Relaxed point defects in Al3Ga2Cu5O10 (C2/m)

Each is one defect in a periodic cell, named by the atoms that it adds and removes. Nearby atoms may have rearranged, and its site needn't be the most stable one. Unless it was free, the lattice is the bulk crystal's, which may come from another functional.

Ga in place of one Cu atom (Al12Cu19Ga9O40, charge +1, atomic moments summing to 0.9 μB), loosely relaxed in r2SCAN:
80
Lattice="10.0322 0 0.0016 -4.1796 -7.2326 5.6739 4.1796 -7.2326 -5.6739" pbc="T T T"
O 5.808 -7.237 -4.683
O 10.83 -7.226 -4.693
Ga 2.908 -5.442 -2.853
Cu 5.855 -10.156 -2.836
Cu 10.877 -10.166 -2.841
Cu 3.349 -8.729 -2.837
Cu 8.369 -8.691 -2.839
Cu 5.9 -7.264 -2.839
Cu 10.886 -7.21 -2.844
Cu 8.355 -5.791 -2.839
Cu 5.864 -4.297 -2.84
Cu 10.796 -4.282 -2.841
O 0.786 -13.026 -0.98
O 5.789 -13.024 -0.991
O 3.372 -11.517 -0.978
O 8.398 -11.515 -0.979
O 0.872 -10.182 -0.983
O 5.883 -10.181 -0.981
O 3.295 -8.682 -0.984
O 8.315 -8.68 -0.983
O 0.897 -7.228 -0.996
O 5.912 -7.237 -0.995
O 3.311 -5.799 -0.988
O 8.314 -5.79 -0.984
O 0.865 -4.278 -0.967
O 5.888 -4.285 -0.986
O 3.38 -2.955 -0.975
O 8.4 -2.952 -0.981
O 0.789 -1.45 -0.98
O 5.803 -1.446 -0.983
Ga 7.515 -13.007 -0.058
Ga 2.512 -13.004 0.001
Al 5.009 -11.578 -0.012
Al 10.046 -11.576 -0.022
Al 2.513 -10.125 -0.001
Al 7.523 -10.118 -0.008
Ga 0.006 -8.698 -0.008
Ga 5.023 -8.698 -0.004
Al 2.518 -7.246 0.007
Al 7.532 -7.237 -0.002
Ga 0.001 -5.77 0.005
Ga 5.037 -5.775 0.002
Al 2.513 -4.34 0.04
Al 7.533 -4.347 -0.002
Al 0.002 -2.889 0.009
Al 5.027 -2.891 0
Ga 2.516 -1.464 0.003
Ga 7.529 -1.468 -0.001
Al 0.01 -0.011 -0.002
Al 5.017 -0.004 -0.003
O 4.238 -13.025 0.98
O 9.261 -13.032 0.982
O 1.639 -11.519 0.98
O 6.648 -11.517 0.958
O 4.154 -10.186 0.98
O 9.17 -10.189 0.975
O 1.729 -8.681 0.977
O 6.75 -8.682 0.984
O 4.14 -7.236 0.985
O 9.156 -7.24 0.987
O 1.735 -5.794 0.973
O 6.753 -5.792 0.977
O 4.161 -4.29 0.976
O 9.169 -4.286 0.98
O 6.665 -2.953 0.973
O 1.647 -2.95 0.982
O 4.245 -1.449 0.979
O 9.254 -1.446 0.984
Cu -0.822 -10.163 2.837
Cu 4.194 -10.157 2.837
Cu 1.675 -8.668 2.835
Cu 6.687 -8.664 2.838
Cu -0.831 -7.236 2.835
Cu 4.19 -7.236 2.833
Cu 1.661 -5.793 2.828
Cu 6.7 -5.792 2.836
Cu -0.839 -4.312 2.837
Cu 4.196 -4.303 2.835
O -0.785 -7.238 4.683
O 4.239 -7.239 4.68

Al in place of one O atom (Al13Cu20Ga8O39, charge +1), loosely relaxed in r2SCAN:
80
Lattice="10.0322 0 0.0016 -4.1796 -7.2326 5.6739 4.1796 -7.2326 -5.6739" pbc="T T T"
Al 14.196 -7.242 -5.661
O 5.789 -7.239 -4.699
O 10.798 -7.25 -4.674
Cu 5.86 -10.197 -2.872
Cu 3.233 -8.679 -2.853
Cu 5.854 -7.197 -2.872
Cu 3.381 -5.748 -2.855
Cu 5.891 -4.224 -2.856
Cu 10.828 -10.092 -2.826
Cu 8.384 -8.683 -2.802
Cu 10.825 -7.298 -2.817
Cu 8.352 -5.906 -2.84
Cu 10.947 -4.351 -2.841
O 0.788 -13.008 -0.988
O 5.803 -13.041 -0.989
O 3.405 -11.555 -1.004
O 8.378 -11.517 -0.99
O 0.852 -10.168 -0.956
O 5.883 -10.219 -1.023
O 3.196 -8.683 -0.965
O 0.875 -7.254 -0.954
O 5.898 -7.196 -1.033
O 8.294 -5.795 -0.987
O 3.322 -5.749 -1.009
O 0.875 -4.297 -0.984
O 5.894 -4.257 -0.995
O 3.365 -2.947 -0.974
O 0.761 -1.447 -0.989
O 5.745 -1.444 -1.017
O 8.325 -8.677 -0.942
O 8.405 -2.998 -0.918
Ga 5.06 -8.7 -0.217
Al 2.491 -10.226 -0.142
Al 2.501 -7.131 -0.13
Ga 7.495 -1.466 -0.084
Ga 2.501 -13.028 0.004
Ga 7.515 -13.011 0.039
Al 5.034 -11.616 -0.037
Al 10.012 -11.575 -0.008
Al 7.538 -10.111 -0.013
Al 7.533 -7.246 -0.011
Ga 10.015 -5.772 -0.004
Ga 5.04 -5.722 -0.042
Al 2.505 -4.321 -0.001
Al 7.52 -4.337 0.029
Al -0.013 -2.886 0.018
Al 5.018 -2.862 -0.014
Ga 2.495 -1.465 -0.014
Al 5.016 -0.025 -0.013
Ga 0.107 -8.695 0.316
O 4.112 -10.112 0.923
O 6.681 -8.678 0.936
O 4.086 -7.31 0.929
O 4.228 -13.016 0.977
O 9.266 -13.005 0.986
O 1.659 -11.504 0.953
O 6.631 -11.509 0.975
O 9.104 -10.25 1.002
O 9.08 -7.169 1.018
O 1.748 -5.797 0.958
O 6.716 -5.79 0.972
O 4.149 -4.286 0.97
O 9.176 -4.308 0.993
O 1.632 -2.953 0.964
O 6.639 -2.94 0.985
O 4.208 -1.446 1
O 9.228 -1.448 0.983
Al 3.629 -8.702 2.142
Cu 1.351 -8.688 2.559
Cu -0.843 -10.182 2.849
Cu 6.526 -8.682 2.811
Cu 1.712 -5.846 2.824
Cu 6.751 -5.745 2.833
Cu -0.805 -4.351 2.823
Cu 4.174 -4.202 2.828
Cu 4.464 -10.712 2.923
Cu -0.841 -7.206 2.851
Cu 4.43 -6.642 2.91
O -0.796 -7.233 4.689
O 4.233 -7.187 4.737

Al in place of one O atom (Al13Cu20Ga8O39, charge +3), loosely relaxed in r2SCAN:
80
Lattice="10.0322 0 0.0016 -4.1796 -7.2326 5.6739 4.1796 -7.2326 -5.6739" pbc="T T T"
O 10.841 -7.244 -4.692
Al 5.12 -8.618 -3.685
Cu 8.33 -8.652 -2.851
Cu 6.149 -6.775 -2.938
Cu 3.4 -5.815 -2.869
Cu 6.044 -10.564 -2.773
Cu 10.847 -10.167 -2.837
Cu 2.936 -8.692 -2.798
Cu 10.85 -7.211 -2.843
Cu 8.424 -5.718 -2.829
Cu 10.909 -4.286 -2.84
Cu 5.861 -4.245 -2.834
O 0.845 -13.047 -0.951
O 5.794 -13.015 -0.981
O 3.391 -11.492 -0.98
O 8.414 -11.528 -0.989
O 0.882 -10.186 -0.987
O 5.915 -10.193 -0.971
O 3.285 -8.67 -0.987
O 8.323 -8.666 -0.998
O 0.898 -7.21 -1.004
O 5.937 -7.192 -1.023
O 3.316 -5.797 -1.015
O 8.332 -5.747 -0.984
O 0.908 -4.252 -0.976
O 5.897 -4.259 -0.98
O 3.376 -2.979 -1.001
O 8.387 -2.898 -0.987
O 0.81 -1.387 -0.958
O 5.743 -1.434 -1.001
Ga 2.609 -1.468 -0.184
Al 2.551 -4.391 -0.052
Al 10.007 -2.926 -0.111
Ga 7.443 -1.46 -0.079
Al 5.025 -14.445 0.01
Ga 7.507 -12.974 0.002
Ga 2.551 -12.932 0.024
Al 0.009 -11.554 0.003
Al 5.03 -11.548 0.012
Al 2.525 -10.095 0.005
Al 7.547 -10.101 0.004
Ga 5.042 -8.671 -0.042
Ga 10.042 -8.683 -0.014
Al 2.522 -7.226 -0.009
Al 7.538 -7.22 -0.012
Ga 0.012 -5.768 0.009
Ga 5.043 -5.773 -0.015
Al 7.529 -4.337 0.009
Al 5.023 -2.896 0.006
O 9.277 -13.053 0.941
O 4.262 -13.006 0.997
O 1.646 -11.5 0.989
O 6.679 -11.509 0.984
O 4.166 -10.157 0.965
O 9.177 -10.18 0.966
O 1.726 -8.659 0.973
O 6.752 -8.661 0.965
O 4.147 -7.225 0.957
O 9.159 -7.218 0.983
O 1.743 -5.759 0.975
O 6.762 -5.766 0.984
O 4.143 -4.272 0.974
O 9.189 -4.239 0.968
O 6.673 -2.92 0.978
O 1.607 -2.836 1.028
O -0.639 -1.402 1.011
O 4.213 -1.436 0.958
Cu -0.832 -10.173 2.809
Cu 4.191 -10.103 2.814
Cu 1.639 -8.658 2.818
Cu 6.706 -8.632 2.819
Cu 4.159 -7.259 2.789
Cu -0.847 -7.186 2.827
Cu 1.678 -5.849 2.833
Cu 6.749 -5.794 2.84
Cu -0.826 -4.29 2.832
Cu 4.234 -4.346 2.829
O 4.164 -7.251 4.64
O -0.807 -7.171 4.697
Al 5.744 -7.167 5.484

Al in place of one O atom (Al13Cu20Ga8O39, charge -1, atomic moments summing to 1.4 μB), loosely relaxed in r2SCAN:
80
Lattice="10.0322 0 0.0016 -4.1796 -7.2326 5.6739 4.1796 -7.2326 -5.6739" pbc="T T T"
O 10.827 -7.23 -4.717
Cu 5.561 -6.758 -3.982
Cu 10.822 -10.149 -2.883
Cu 3.824 -8.423 -2.876
Cu 10.858 -7.229 -2.871
Cu 7.998 -6.026 -2.883
Cu 3.468 -5.819 -2.884
Cu 5.835 -4.44 -2.893
Cu 10.893 -4.311 -2.857
Cu 5.789 -10.273 -2.831
Cu 8.539 -8.718 -2.841
Al 6.292 -7.915 -2.365
O 5.813 -13.002 -1.025
O 10.765 -12.999 -1.048
O 3.379 -11.508 -1.013
O 8.376 -11.48 -1.004
O 0.854 -10.149 -1.035
O 3.328 -8.669 -0.972
O 0.88 -7.232 -1.028
O 3.296 -5.774 -1.002
O 8.288 -5.819 -0.955
O 0.85 -4.278 -1.018
O 5.869 -4.3 -0.999
O 8.377 -2.973 -0.999
O 3.352 -2.918 -0.983
O 0.774 -1.44 -0.984
O 5.818 -1.45 -1.025
O 5.882 -10.173 -0.922
O 8.301 -8.675 -0.928
O 5.941 -7.303 -0.769
Ga 2.528 -13.026 -0.072
Al 2.505 -10.106 -0.064
Al 2.508 -7.222 -0.054
Ga 10.03 -5.756 -0.051
Al 2.503 -4.311 -0.052
Al 4.989 -2.881 -0.061
Ga 7.506 -12.99 -0.031
Al 5.014 -11.591 0
Al 10.029 -11.556 -0.045
Al 7.533 -10.131 0.03
Ga 0.016 -8.694 -0.002
Ga 5.004 -5.751 -0.005
Al 7.516 -4.352 -0.03
Al 10.024 -2.884 -0.018
Ga 7.507 -1.48 -0.008
Al 7.559 -7.219 0.14
Ga 4.985 -8.723 0.159
Ga 2.439 -1.313 0.211
O 4.301 -13.019 0.929
O 9.226 -13.002 0.897
O 1.608 -11.433 0.902
O 1.731 -8.662 0.939
O 1.717 -5.781 0.93
O 1.614 -2.997 0.949
O 6.642 -2.963 0.941
O 4.308 -1.458 0.942
O 9.215 -1.443 0.903
O 6.666 -11.527 0.971
O 4.12 -10.221 0.991
O 9.179 -10.187 0.971
O 4.095 -7.201 0.993
O 9.191 -7.228 1.002
O 6.742 -5.754 0.997
O 4.138 -4.275 0.953
O 9.159 -4.281 0.953
O 6.779 -8.72 1.055
Cu 4.127 -10.233 2.837
Cu -0.835 -10.149 2.839
Cu 1.692 -8.689 2.798
Cu -0.754 -7.281 2.829
Cu 4.083 -7.189 2.811
Cu 1.668 -5.771 2.79
Cu 6.644 -5.709 2.813
Cu -0.818 -4.288 2.804
Cu 4.165 -4.266 2.809
Cu 6.773 -8.753 2.878
O -0.736 -7.249 4.642
O 4.165 -7.226 4.628
Al 5.773 -7.242 5.517
Al 0.85 -7.235 5.637

Al in place of one O atom (Al13Cu20Ga8O39, charge -3), loosely relaxed in r2SCAN:
80
Lattice="10.0322 0 0.0016 -4.1796 -7.2326 5.6739 4.1796 -7.2326 -5.6739" pbc="T T T"
O 10.823 -7.267 -4.742
Al 5.532 -7.861 -3.462
Cu 5.848 -10.243 -2.884
Cu 10.908 -10.156 -2.884
Cu 3.282 -8.691 -2.884
Cu 7.836 -8.443 -2.886
Cu 10.883 -7.291 -2.892
Cu 3.904 -6.15 -2.889
Cu 10.816 -4.329 -2.906
Cu 8.733 -5.831 -2.842
Cu 5.69 -4.023 -2.841
Cu 6.461 -6.205 -2.384
O 5.815 -13.044 -1.052
O 3.414 -11.438 -1.052
O 0.833 -4.347 -1.069
O 5.824 -1.488 -1.057
O 10.748 -13.061 -0.975
O 8.362 -11.492 -1.029
O 0.831 -10.195 -1.043
O 5.882 -10.207 -0.972
O 3.25 -8.694 -0.981
O 0.859 -7.255 -1.04
O 3.295 -5.817 -0.995
O 5.876 -4.302 -0.956
O 3.365 -2.974 -1.007
O 8.368 -3.027 -1.04
O 0.745 -1.474 -1.002
O 8.288 -8.673 -0.945
O 8.304 -5.817 -0.94
O 5.909 -7.22 -0.769
Al 4.962 -11.606 -0.095
Al 10.019 -11.621 -0.06
Al 2.497 -10.18 -0.092
Al 2.489 -7.262 -0.056
Al 2.501 -4.383 -0.102
Al 10.024 -2.936 -0.065
Ga 7.496 -1.501 -0.077
Ga 7.494 -13.005 -0.028
Al 7.511 -10.135 -0.024
Ga 4.992 -8.733 -0.025
Ga 10.005 -8.736 -0.049
Ga 10.027 -5.799 -0.004
Al 7.525 -4.365 0.013
Al 5.001 -2.898 -0.019
Al 7.528 -7.275 0.095
Ga 4.977 -5.791 0.082
Ga 2.509 -1.397 0.075
Ga 2.366 -13.247 0.942
O 4.348 -13.02 0.928
O 9.157 -13.008 0.893
O 6.638 -11.53 0.931
O 1.58 -11.418 0.938
O 4.124 -10.203 0.949
O 1.679 -8.69 0.92
O 1.709 -5.835 0.919
O 9.167 -4.307 0.95
O 1.589 -3.134 0.875
O 6.666 -2.978 0.944
O 4.372 -1.49 0.927
O 9.16 -1.528 0.86
O 9.145 -10.212 0.954
O 6.735 -8.739 1.018
O 4.066 -7.278 0.996
O 9.163 -7.255 1.01
O 6.771 -5.766 1.04
O 4.126 -4.294 0.958
Cu 4.149 -10.232 2.79
Cu -0.859 -10.133 2.812
Cu 1.657 -8.675 2.768
Cu 6.685 -8.747 2.846
Cu 4.102 -7.273 2.81
Cu 1.671 -5.782 2.777
Cu -0.821 -4.292 2.812
Cu 4.127 -4.262 2.805
Cu -0.822 -7.247 2.857
Cu 6.753 -5.774 2.889
O 4.174 -7.258 4.624
O -0.743 -7.317 4.658
Al 0.819 -7.259 5.606
Al 5.789 -7.229 5.59

Al in place of one O atom (Al13Cu20Ga8O39, charge +2, atomic moments summing to 0.7 μB), loosely relaxed in r2SCAN:
80
Lattice="10.0322 0 0.0016 -4.1796 -7.2326 5.6739 4.1796 -7.2326 -5.6739" pbc="T T T"
O 10.855 -7.24 -4.693
Al 5.024 -8.764 -3.585
Cu 6.13 -6.838 -3.079
Cu 3.399 -5.816 -2.869
Cu 6.108 -10.651 -2.765
Cu 10.832 -10.176 -2.838
Cu 2.829 -8.675 -2.793
Cu 8.335 -8.651 -2.846
Cu 10.834 -7.182 -2.842
Cu 8.425 -5.729 -2.827
Cu 5.853 -4.252 -2.83
Cu 10.912 -4.299 -2.846
O 5.943 -7.174 -1.061
O 0.829 -13.03 -0.96
O 5.812 -13.019 -0.988
O 3.376 -11.52 -0.952
O 8.421 -11.521 -0.991
O 0.871 -10.174 -0.988
O 5.924 -10.208 -0.952
O 3.262 -8.665 -0.967
O 8.322 -8.662 -0.994
O 0.887 -7.202 -0.999
O 3.308 -5.782 -1.014
O 8.334 -5.743 -0.98
O 0.901 -4.261 -0.99
O 5.897 -4.25 -0.978
O 3.374 -2.945 -0.989
O 8.389 -2.909 -0.999
O 0.816 -1.381 -0.978
O 5.769 -1.433 -0.994
Ga 5.043 -8.667 -0.086
Al 10.018 -2.916 -0.132
Ga 7.476 -1.456 -0.065
Ga 2.588 -1.428 -0.117
Al 5.037 -14.442 0.002
Ga 7.519 -12.973 -0.003
Al 0.015 -11.55 0
Al 5.024 -11.551 0.011
Al 2.524 -10.105 0.006
Al 7.544 -10.1 0.01
Ga 0.006 -8.679 -0.007
Al 2.518 -7.221 -0.006
Al 7.531 -7.211 -0.026
Ga 0.009 -5.759 0.019
Ga 5.045 -5.77 -0.039
Al 2.544 -4.363 -0.049
Al 7.531 -4.333 0.009
Al 5.023 -2.885 0.001
Ga 2.519 -12.995 0.133
O 9.281 -13.048 0.944
O 4.154 -7.219 0.943
O 4.312 -13.001 1.002
O 1.629 -11.46 0.996
O 6.691 -11.514 0.985
O 9.171 -10.174 0.973
O 4.169 -10.147 0.961
O 1.716 -8.651 0.98
O 6.746 -8.647 0.951
O 9.153 -7.212 0.987
O 1.744 -5.756 0.973
O 6.76 -5.762 0.98
O 4.15 -4.271 0.967
O 9.193 -4.23 0.97
O 1.609 -2.861 0.986
O 6.677 -2.921 0.976
O -0.666 -1.41 0.968
O 4.235 -1.431 0.968
Cu -0.834 -10.149 2.822
Cu 4.192 -10.102 2.806
Cu 1.643 -8.656 2.825
Cu 6.712 -8.616 2.805
Cu 4.176 -7.253 2.78
Cu -0.839 -7.18 2.834
Cu 1.684 -5.881 2.83
Cu 6.755 -5.776 2.839
Cu 4.265 -4.35 2.824
Cu -0.817 -4.264 2.852
O 4.182 -7.241 4.634
O -0.779 -7.177 4.695
Al 5.77 -7.17 5.503

Al in place of one O atom (Al13Cu20Ga8O39, charge -2, atomic moments summing to 0.7 μB), loosely relaxed in r2SCAN:
80
Lattice="10.0322 0 0.0016 -4.1796 -7.2326 5.6739 4.1796 -7.2326 -5.6739" pbc="T T T"
O 10.833 -7.232 -4.729
Cu 5.59 -6.826 -3.985
Cu 10.806 -10.14 -2.897
Cu 3.965 -8.379 -2.892
Cu 10.858 -7.234 -2.884
Cu 7.782 -6.119 -2.923
Cu 3.488 -5.83 -2.891
Cu 5.827 -4.501 -2.898
Cu 10.907 -4.303 -2.868
Cu 5.783 -10.267 -2.839
Cu 8.533 -8.699 -2.85
Al 6.286 -7.911 -2.322
O 5.837 -12.996 -1.051
O 0.849 -10.135 -1.055
O 10.776 -13.008 -1.021
O 3.388 -11.5 -1.007
O 8.387 -11.47 -1.011
O 3.321 -8.668 -0.968
O 0.874 -7.233 -1.04
O 3.298 -5.777 -1.007
O 0.845 -4.283 -1.031
O 5.861 -4.303 -0.987
O 8.366 -2.993 -1.014
O 3.358 -2.932 -0.993
O 0.759 -1.452 -0.984
O 5.813 -1.445 -1.033
O 5.896 -10.164 -0.918
O 8.296 -8.669 -0.926
O 8.297 -5.819 -0.933
O 5.934 -7.299 -0.727
Al 2.504 -10.094 -0.077
Al 2.505 -7.223 -0.066
Ga 10.021 -5.756 -0.06
Al 2.498 -4.315 -0.067
Al 4.984 -2.882 -0.07
Ga 2.558 -13.001 0.027
Ga 7.513 -12.987 -0.038
Al 5.034 -11.582 -0.015
Al 10.039 -11.556 -0.049
Al 7.542 -10.125 0.031
Ga 0.014 -8.692 -0.006
Ga 5.002 -5.747 0.007
Al 7.514 -4.359 -0.032
Al 10.013 -2.888 -0.019
Ga 7.502 -1.489 -0.023
Ga 4.979 -8.719 0.166
Al 7.564 -7.208 0.151
Ga 2.418 -1.304 0.244
O 4.379 -12.99 0.917
O 9.214 -12.988 0.896
O 1.6 -11.379 0.89
O 1.724 -8.648 0.936
O 1.709 -5.786 0.912
O 1.612 -3.022 0.932
O 6.632 -2.967 0.932
O 4.31 -1.462 0.931
O 9.17 -1.474 0.888
O 6.688 -11.519 0.964
O 4.124 -10.215 0.986
O 9.184 -10.18 0.967
O 4.082 -7.195 1.002
O 9.194 -7.234 1.018
O 6.741 -5.748 1.02
O 4.126 -4.274 0.953
O 9.158 -4.282 0.961
O 6.787 -8.721 1.064
Cu -0.823 -10.155 2.835
Cu 4.111 -10.249 2.828
Cu 1.684 -8.682 2.791
Cu 4.082 -7.175 2.817
Cu 1.683 -5.759 2.77
Cu 6.662 -5.72 2.84
Cu -0.812 -4.297 2.813
Cu 4.156 -4.255 2.807
Cu 6.773 -8.76 2.885
Cu -0.763 -7.267 2.851
O 4.176 -7.222 4.63
O -0.743 -7.234 4.664
Al 5.779 -7.256 5.556
Al 0.852 -7.221 5.635

Al in place of one Cu atom (Al13Cu19Ga8O40, charge +2), relaxed in r2SCAN:
80
Lattice="10.0322 0 0.0016 -4.1796 -7.2326 5.6739 4.1796 -7.2326 -5.6739" pbc="T T T"
O 5.786 -7.227 -4.674
O 10.823 -7.223 -4.682
Cu 5.858 -10.178 -2.834
Cu 10.86 -10.183 -2.844
Cu 8.359 -8.71 -2.839
Cu 3.346 -8.649 -2.84
Cu 5.819 -7.215 -2.835
Cu 10.895 -7.214 -2.844
Al 3.329 -5.763 -2.842
Cu 8.358 -5.787 -2.839
Cu 5.827 -4.319 -2.838
Cu 10.9 -4.321 -2.842
O 3.297 -5.785 -1.082
O 0.755 -13.018 -0.957
O 5.775 -13.019 -0.993
O 3.36 -11.509 -0.977
O 8.396 -11.53 -0.967
O 0.867 -10.176 -0.985
O 5.882 -10.187 -0.976
O 3.293 -8.664 -0.992
O 8.311 -8.684 -0.983
O 0.9 -7.225 -1.008
O 5.897 -7.222 -0.997
O 8.313 -5.787 -0.989
O 0.884 -4.284 -0.995
O 5.88 -4.29 -0.988
O 3.376 -2.961 -0.992
O 8.397 -2.943 -0.982
O 0.783 -1.446 -0.984
O 5.796 -1.44 -0.982
Ga 2.503 -12.999 -0.002
Ga 7.488 -13.001 -0.05
Al 5.002 -11.576 -0.002
Al 10.037 -11.557 -0.019
Al 2.506 -10.118 -0.002
Al 7.521 -10.121 -0.001
Ga 5.021 -8.696 0
Ga 10.035 -8.694 -0.003
Al 2.504 -7.248 0.012
Al 7.536 -7.232 -0.002
Ga 0.005 -5.767 -0.004
Ga 5.051 -5.768 0.038
Al 2.504 -4.325 0.016
Al 7.538 -4.343 -0.002
Al 0.002 -2.887 -0.004
Al 5.02 -2.888 -0.005
Ga 2.507 -1.463 0.001
Ga 7.519 -1.464 -0.003
O 1.753 -5.786 0.95
O 4.227 -13.021 0.984
O 1.626 -11.516 0.986
O 6.662 -11.526 0.982
O 4.145 -10.176 0.979
O 9.165 -10.193 0.988
O 1.726 -8.678 0.979
O 6.745 -8.674 0.978
O 4.126 -7.214 0.971
O 9.163 -7.235 0.985
O 6.763 -5.788 0.988
O 4.146 -4.299 0.963
O 9.18 -4.279 0.975
O 6.658 -2.956 0.971
O 1.641 -2.945 0.979
O 4.23 -1.452 0.979
O 9.247 -1.433 0.987
O -0.79 -13.021 1.073
Cu -0.837 -10.183 2.834
Cu 4.18 -10.143 2.836
Cu 1.681 -8.651 2.837
Cu 6.682 -8.656 2.834
Cu -0.838 -7.224 2.835
Cu 4.175 -7.212 2.833
Cu 1.673 -5.784 2.817
Cu -0.835 -4.312 2.835
Cu 4.184 -4.321 2.835
Cu 6.684 -5.785 2.851
O -0.803 -7.234 4.685
O 4.234 -7.214 4.694
Al 0.824 -7.233 5.672
Al 5.856 -7.247 5.657

Cu in place of one Al atom (Al26Cu46Ga18O90, charge -1, atomic moments summing to 1 μB), relaxed in r2SCAN:
180
Lattice="11.7037 0 -5.6727 -0.835 -7.2326 11.349 0.835 -7.2326 -11.349" pbc="T T T"
Cu 11.703 -8.686 -14.19
Cu 9.196 -7.235 -14.189
Cu 11.691 -5.829 -14.18
O 11.649 -8.678 -12.327
O 4.266 -7.263 -12.336
O 9.248 -7.235 -12.336
O 11.649 -5.787 -12.319
Al 10.87 -10.123 -11.347
Ga 8.365 -8.701 -11.346
Al 5.858 -7.24 -11.347
Al 10.869 -7.234 -11.347
Ga 8.36 -5.769 -11.349
Al 10.867 -4.346 -11.342
O 5.084 -8.69 -10.365
O 10.09 -8.68 -10.369
O 2.476 -7.266 -10.35
O 7.482 -7.237 -10.361
O 5.081 -5.797 -10.38
O 10.086 -5.789 -10.368
Cu 10.023 -11.526 -8.497
Cu 7.526 -10.165 -8.501
Cu 5.019 -8.68 -8.51
Cu 10.024 -8.677 -8.508
Cu 2.51 -7.249 -8.51
Cu 7.518 -7.228 -8.514
Cu 5.008 -5.79 -8.523
Cu 10.026 -5.779 -8.511
Cu 7.516 -4.299 -8.511
Cu 10.029 -2.928 -8.508
O 5.045 -11.513 -6.651
O 9.982 -11.494 -6.653
O 2.539 -10.181 -6.651
O 4.948 -8.673 -6.652
O 9.955 -8.65 -6.659
O 2.552 -7.232 -6.659
O 7.554 -7.216 -6.671
O 4.949 -5.784 -6.66
O 9.966 -5.776 -6.659
O 2.532 -4.282 -6.654
O 7.544 -4.277 -6.653
O 5.043 -2.951 -6.654
O 10.059 -2.962 -6.653
O 7.535 -10.17 -6.641
Ga 9.22 -12.994 -5.661
Al 6.69 -11.573 -5.669
Al 4.178 -10.121 -5.672
Ga 1.67 -8.697 -5.671
Ga 6.673 -8.689 -5.676
Ga 11.694 -8.705 -5.657
Al 4.171 -7.228 -5.673
Al 9.184 -7.222 -5.678
Ga 1.669 -5.767 -5.673
Ga 6.678 -5.764 -5.679
Ga 11.702 -5.771 -5.674
Al 4.174 -4.342 -5.678
Al 9.19 -4.341 -5.676
Al 6.685 -2.885 -5.675
Ga 9.201 -1.465 -5.672
Al 9.191 -10.1 -5.649
O 10.876 -13.155 -4.659
O 5.901 -13.021 -4.694
O 3.309 -11.515 -4.701
O 8.31 -11.509 -4.683
O 0.804 -10.186 -4.703
O 5.808 -10.179 -4.694
O 3.395 -8.676 -4.693
O 8.364 -8.639 -4.699
O 0.784 -7.233 -4.682
O 5.785 -7.222 -4.686
O 10.806 -7.192 -4.69
O 3.393 -5.783 -4.695
O 8.401 -5.774 -4.696
O 0.805 -4.284 -4.691
O 5.813 -4.279 -4.698
O 10.832 -4.286 -4.696
O 3.313 -2.952 -4.696
O 8.322 -2.953 -4.695
O 10.924 -1.482 -4.698
O 5.901 -1.447 -4.694
O 10.719 -9.989 -4.611
Cu 5.854 -13.014 -2.837
Cu 3.348 -11.531 -2.841
Cu 8.358 -11.53 -2.832
Cu 5.852 -10.155 -2.836
Cu 0.854 -10.125 -2.843
Cu 10.826 -10.093 -2.802
Cu 3.348 -8.672 -2.831
Cu 8.346 -8.665 -2.839
Cu 0.834 -7.233 -2.829
Cu 5.85 -7.228 -2.837
Cu 10.861 -7.224 -2.841
Cu 3.342 -5.787 -2.835
Cu 8.359 -5.784 -2.838
Cu 0.839 -4.306 -2.833
Cu 5.853 -4.308 -2.836
Cu 10.866 -4.303 -2.838
Cu 3.347 -2.936 -2.835
Cu 8.361 -2.932 -2.836
Cu 5.855 -1.454 -2.835
O 0.89 -13.234 -1.062
O 5.809 -13.024 -0.98
O 3.396 -11.511 -0.99
O 8.396 -11.514 -0.971
O 5.894 -10.182 -0.977
O 10.901 -10.187 -0.953
O 0.934 -10.059 -1.015
O 3.318 -8.66 -0.973
O 8.308 -8.678 -0.975
O 0.89 -7.215 -0.98
O 5.913 -7.229 -0.987
O 10.919 -7.235 -0.989
O 3.299 -5.786 -0.977
O 8.309 -5.786 -0.978
O 0.872 -4.294 -0.974
O 5.892 -4.285 -0.974
O 10.901 -4.28 -0.98
O 3.387 -2.965 -0.976
O 8.396 -2.955 -0.974
O 0.787 -1.506 -0.974
O 5.812 -1.456 -0.976
Ga 2.496 -13.011 -0.029
Cu 0.009 -11.57 0
Al 5.016 -11.58 -0.003
Al 2.509 -10.118 -0.009
Al 7.526 -10.122 0.002
Ga 5.026 -8.695 0.004
Ga 10.033 -8.696 0.006
Al 2.512 -7.233 0.005
Al 7.53 -7.232 0.001
Ga 5.024 -5.77 0.006
Ga 10.033 -5.766 -0.004
Al 2.514 -4.35 0.004
Al 7.532 -4.346 0.007
Al 0.002 -2.906 0.003
Al 5.023 -2.893 0.004
Ga 2.512 -1.474 -0.002
Al 0.012 -0.021 -0.013
O 1.732 -11.52 0.984
O 6.661 -11.515 0.979
O 4.168 -10.176 0.971
O 9.164 -10.183 0.981
O 1.743 -8.663 0.989
O 6.752 -8.675 0.981
O 4.143 -7.226 0.995
O 9.151 -7.23 0.986
O 1.735 -5.785 0.983
O 6.753 -5.788 0.986
O 4.16 -4.286 0.981
O 9.173 -4.283 0.983
O 1.65 -2.969 0.984
O 6.665 -2.956 0.984
Cu 1.684 -11.542 2.827
Cu 4.182 -10.165 2.831
Cu 1.679 -8.685 2.839
Cu 6.688 -8.677 2.839
Cu 4.186 -7.231 2.84
Cu 9.199 -7.24 2.836
Cu 1.678 -5.782 2.836
Cu 6.696 -5.788 2.848
Cu 4.189 -4.302 2.839
Cu 1.677 -2.931 2.838
O 1.617 -8.681 4.698
O 6.629 -8.682 4.695
O 9.239 -7.255 4.676
O 4.23 -7.235 4.688
O 1.623 -5.788 4.692
O 6.63 -5.789 4.705
Al 0.837 -10.123 5.68
Ga 3.344 -8.697 5.674
Al 0.839 -7.234 5.668
Al 5.855 -7.232 5.675
Ga 3.348 -5.767 5.675
Al 0.838 -4.343 5.669
O 0.058 -5.787 6.629
O 0.058 -8.676 6.654
O 2.46 -7.232 6.661
O 7.462 -7.243 6.661
Cu 0.01 -8.698 8.518
Cu 2.522 -7.242 8.514
Cu 0.042 -5.869 8.479
